Relaxed structures: Fm-3m Ir2P(111) on Fddd RuGa2(001)

4 cells of Ir2P(111) on 3 of RuGa2(001), with [1-10] along [010]; the film is strained by +4.4% and +4.3% in the plane and −5.0% along its normal. The learned potential PET-MAD placed the film on the substrate, for up to three pairs of terminations. DFT then relaxed up to 6 Å on each side of the interface, with the rest of the substrate held and the rest of the film rigid, and the same atoms of each slab alone.

The interface (66 Ga, 32 Ir, 16 P and 33 Ru atoms), relaxed in r2SCAN+rVV10:
147
Lattice="7.0631 4.0816 0 -7.0696 4.0816 0 0 0 48" pbc="T T F"
Ga -1.219 3.422 6.887
Ga 3.492 3.422 6.887
Ga -3.503 4.741 6.89
Ga 1.208 4.741 6.89
Ga 5.919 4.741 6.89
Ga 1.133 7.504 6.887
Ru 1.173 2.041 7.112
Ru -1.186 6.122 7.112
Ru 3.525 6.122 7.112
Ga -4.717 2.746 9.161
Ga -0.007 2.746 9.161
Ga 4.704 2.746 9.161
Ru -2.362 4.079 9.244
Ru 2.349 4.079 9.244
Ru 7.06 4.079 9.244
Ga -4.723 5.417 9.161
Ga -0.012 5.417 9.161
Ga 4.699 5.417 9.161
Ga -0.023 1.357 11.349
Ga -2.335 2.723 11.348
Ga 2.375 2.723 11.348
Ga -2.381 5.439 11.349
Ga 2.329 5.439 11.349
Ga 0.017 6.804 11.348
Ru -4.715 4.082 11.384
Ru -0.004 4.082 11.384
Ru 4.707 4.082 11.384
Ga 1.195 0.69 13.518
Ru -1.179 2.041 13.518
Ru 3.532 2.041 13.518
Ga -3.553 3.391 13.518
Ga 1.157 3.391 13.518
Ga 5.868 3.391 13.518
Ga -1.164 4.772 13.518
Ga 3.547 4.772 13.518
Ru 1.173 6.122 13.518
Ga -1.161 0.691 15.685
Ru -3.535 2.041 15.685
Ru 1.176 2.041 15.685
Ga -1.198 3.391 15.685
Ga 3.513 3.391 15.685
Ga -3.519 4.772 15.685
Ga 1.192 4.772 15.685
Ru -1.183 6.122 15.685
Ga 1.154 7.473 15.685
Ru 0 0 17.852
Ga 2.337 1.35 17.852
Ga -4.695 2.731 17.852
Ga 0.016 2.731 17.852
Ga 4.726 2.731 17.852
Ru -2.359 4.082 17.852
Ru 2.352 4.082 17.852
Ga -0.022 5.432 17.852
Ga 4.689 5.432 17.852
Ga -0.019 1.35 20.019
Ga -2.34 2.731 20.019
Ga 2.371 2.731 20.019
Ru -4.714 4.082 20.019
Ru -0.003 4.082 20.019
Ru 4.708 4.082 20.019
Ga -2.377 5.432 20.019
Ga 2.334 5.432 20.019
Ga 0.012 6.813 20.019
Ga 1.195 0.69 22.186
Ru -1.179 2.041 22.186
Ru 3.532 2.041 22.186
Ga -3.553 3.391 22.186
Ga 1.157 3.391 22.186
Ga 5.868 3.391 22.186
Ga -1.164 4.772 22.186
Ga 3.547 4.772 22.186
Ru 1.173 6.122 22.186
Ru 1.192 2.04 24.343
Ga -1.218 3.402 24.341
Ga 1.213 4.76 24.337
Ru -1.194 6.125 24.348
Ga -1.158 0.701 24.361
Ru -3.53 2.038 24.355
Ga 3.537 3.389 24.358
Ga -3.538 4.777 24.355
Ga 1.164 7.462 24.355
Ga 0.017 2.703 26.458
Ru -7.045 4.088 26.505
Ru -2.391 4.081 26.516
Ru 2.376 4.085 26.511
Ga -0.009 5.466 26.457
Ga 4.719 2.733 26.56
Ga -4.672 2.752 26.559
Ga -4.718 5.427 26.564
Ga 4.67 5.421 26.557
Ru -0.002 4.085 28.527
Ga 0.001 1.391 28.686
Ga -2.259 2.762 28.723
Ga 2.261 2.772 28.724
Ru 4.807 4.086 28.73
Ga -2.261 5.396 28.726
Ga 2.257 5.406 28.721
Ga -0.001 6.781 28.684
Ru -4.783 4.079 28.858
Ir 3.566 2.106 30.702
Ir 3.562 6.065 30.706
Ir 6.988 4.085 30.757
Ir -0.021 4.082 30.998
P -4.703 4.086 31.332
P -1.195 2.012 31.469
P 2.388 4.086 31.467
P -1.197 6.157 31.469
Ir 1.206 2.017 32.206
Ir -2.412 4.087 32.2
Ir 4.692 4.085 32.207
Ir 1.2 6.154 32.205
Ir -1.185 2.049 33.748
Ir -4.726 4.087 33.714
Ir -1.188 6.126 33.749
Ir 2.346 4.087 33.761
P 1.18 2.028 34.498
P -2.386 4.088 34.495
P 4.706 4.088 34.501
P 1.176 6.147 34.497
Ir -0.008 0.007 35.231
Ir 3.523 2.042 35.227
Ir -3.543 2.052 35.226
Ir -0.024 4.088 35.221
Ir 1.162 2.048 36.793
Ir -2.373 4.089 36.793
Ir 4.694 4.089 36.793
Ir 1.159 6.129 36.793
P 3.513 2.049 37.521
P -0.022 4.09 37.521
P 7.045 4.09 37.521
P 3.51 6.131 37.521
Ir -1.194 2.046 38.274
Ir -4.728 4.087 38.274
Ir 2.338 4.087 38.274
Ir -1.197 6.128 38.274
Ir -0.012 0.007 39.788
Ir -3.547 2.048 39.788
Ir 3.52 2.048 39.788
Ir -0.015 4.089 39.788
P -1.194 2.049 40.627
P -4.729 4.09 40.627
P 2.337 4.09 40.627
P -1.197 6.13 40.627
Ir 1.163 2.046 41.153
Ir -2.371 4.087 41.153
Ir 4.695 4.087 41.153
Ir 1.16 6.128 41.153

The strained slab of Fm-3m Ir2P(111) alone (32 Ir and 16 P atoms), relaxed in r2SCAN+rVV10:
48
Lattice="7.0631 4.0816 0 -7.0696 4.0816 0 0 0 24" pbc="T T F"
Ir -3.503 2.05 6.829
Ir -7.038 4.091 6.829
Ir 0.029 4.091 6.829
Ir -3.506 6.132 6.829
P -1.151 2.05 7.413
P -4.685 4.091 7.413
P 2.381 4.091 7.413
P -1.154 6.131 7.413
Ir 1.19 2.051 8.212
Ir -2.345 4.091 8.212
Ir 4.721 4.091 8.212
Ir 1.186 6.132 8.212
Ir -1.161 2.052 9.725
Ir -4.696 4.092 9.726
Ir 2.371 4.092 9.725
Ir -1.164 6.133 9.725
P 1.205 2.052 10.489
P -2.33 4.093 10.489
P 4.737 4.093 10.489
P 1.202 6.134 10.489
Ir 0.016 0.012 11.214
Ir -3.518 2.053 11.214
Ir 3.548 2.053 11.214
Ir 0.013 4.093 11.214
Ir 1.181 2.054 12.783
Ir -2.354 4.095 12.783
Ir 4.712 4.094 12.783
Ir 1.178 6.135 12.783
P 0.001 0.014 13.511
P -3.534 2.055 13.511
P 3.532 2.055 13.511
P -0.003 4.096 13.511
Ir -1.175 2.052 14.264
Ir -4.71 4.093 14.264
Ir 2.357 4.093 14.264
Ir -1.178 6.134 14.264
Ir 0.007 0.013 15.778
Ir -3.528 2.054 15.778
Ir 3.538 2.054 15.778
Ir 0.004 4.095 15.778
P -1.175 2.055 16.617
P -4.71 4.096 16.617
P 2.356 4.096 16.617
P -1.179 6.136 16.617
Ir 1.182 2.052 17.143
Ir -2.353 4.093 17.143
Ir 4.714 4.093 17.143
Ir 1.179 6.134 17.143
